V12MoW (P-1)

This crystal was derived from V6Mo (C2/m; itself a constructed crystal) by replacing 50% of the Mo by W in an ordered pattern.

How was it computed?
r2SCAN: meta-GGA DFT (VASP), gave the structure
PBEsol: plane-wave DFT (VASP), relaxed for itself
PET-OMat-S: machine-learned potential, relaxed for itself

Computing times, on virtual CPUs of a shared Intel Xeon server
Method | k-points | One run
r2SCAN (VASP) | 7×5×5 | not given
r2SCAN (GPAW) | 7×5×5 | 25 min on 8 CPUs
PBEsol (VASP) | 7×5×5 | not given
r2SCAN-L (VASP) | 7×5×5 | not given
PET-OMat-S | n/a | under 1 s on 1 CPU
PBEsol+DMFT (w2dynamics) | 8×6×6 | not given
One run is the wall time to compute the 14-atom cell from scratch, at fixed geometry with those k-points, plus any analysis of its bands, orbitals and charges, which differs between methods. DMFT's k-points and times are for primitive cells, which can have fewer atoms, and one run covers its bands and all the iterations of its loop.

The density of states is a broadened average over interpolated bands, and can be 20% or more from the value at the Fermi level itself. The k-mesh alone can make changes of about 3% in the density of states, so its trend here is hardly resolved.

Where are the atoms?
The crystal is triclinic (P-1). Its primitive cell in fractional coordinates:
a, b, c = 4.99, 6.567, 6.576 Å; α, β, γ = 80.24°, 110.5°, 78.61°
V 0.2871 0.2164 0.3594
V 0.2881 0.7164 0.8608
V 0.7129 0.7836 0.6406
V 0.7119 0.2836 0.1392
V 0.5659 0.9334 0.2139
V 0.561 0.4311 0.7138
V 0.4341 0.0666 0.7861
V 0.439 0.5689 0.2862
V 0.8551 0.1422 0.5678
V 0.8573 0.6398 0.0706
V 0.1449 0.8578 0.4322
V 0.1427 0.3602 0.9294
W 0 0 0
Mo 0 0.5 0.5

What is known of its stability?
At 0 K, PET-OMat-S finds no imaginary vibration in a supercell of 28 atoms.

What does the calculation predict?
Method | Formation energy (eV/atom) | Volume per atom (Å³) | Bulk modulus (GPa) | Density of states within 0.4 eV of E_F (states/eV per atom)
r2SCAN | −0.040 | 13.65 | n/a | 1.38
PBEsol | −0.039 | 13.32 | n/a | 1.42
PET-OMat-S | −0.033 | 13.80 | 179 | n/a

It has no band gap in r2SCAN, and the states at the Fermi level are mainly V d. Dynamical mean-field theory (PBEsol+DMFT in w2dynamics; U = 3.2 eV and J = 0.53 eV on Mo d; U = 4.9 eV and J = 0.64 eV on V d) describes the paramagnet at 600 K. Such results depend on U and J. The paramagnet is a Fermi liquid. It has a mass enhancement of 1.3 and no large unscreened d moment.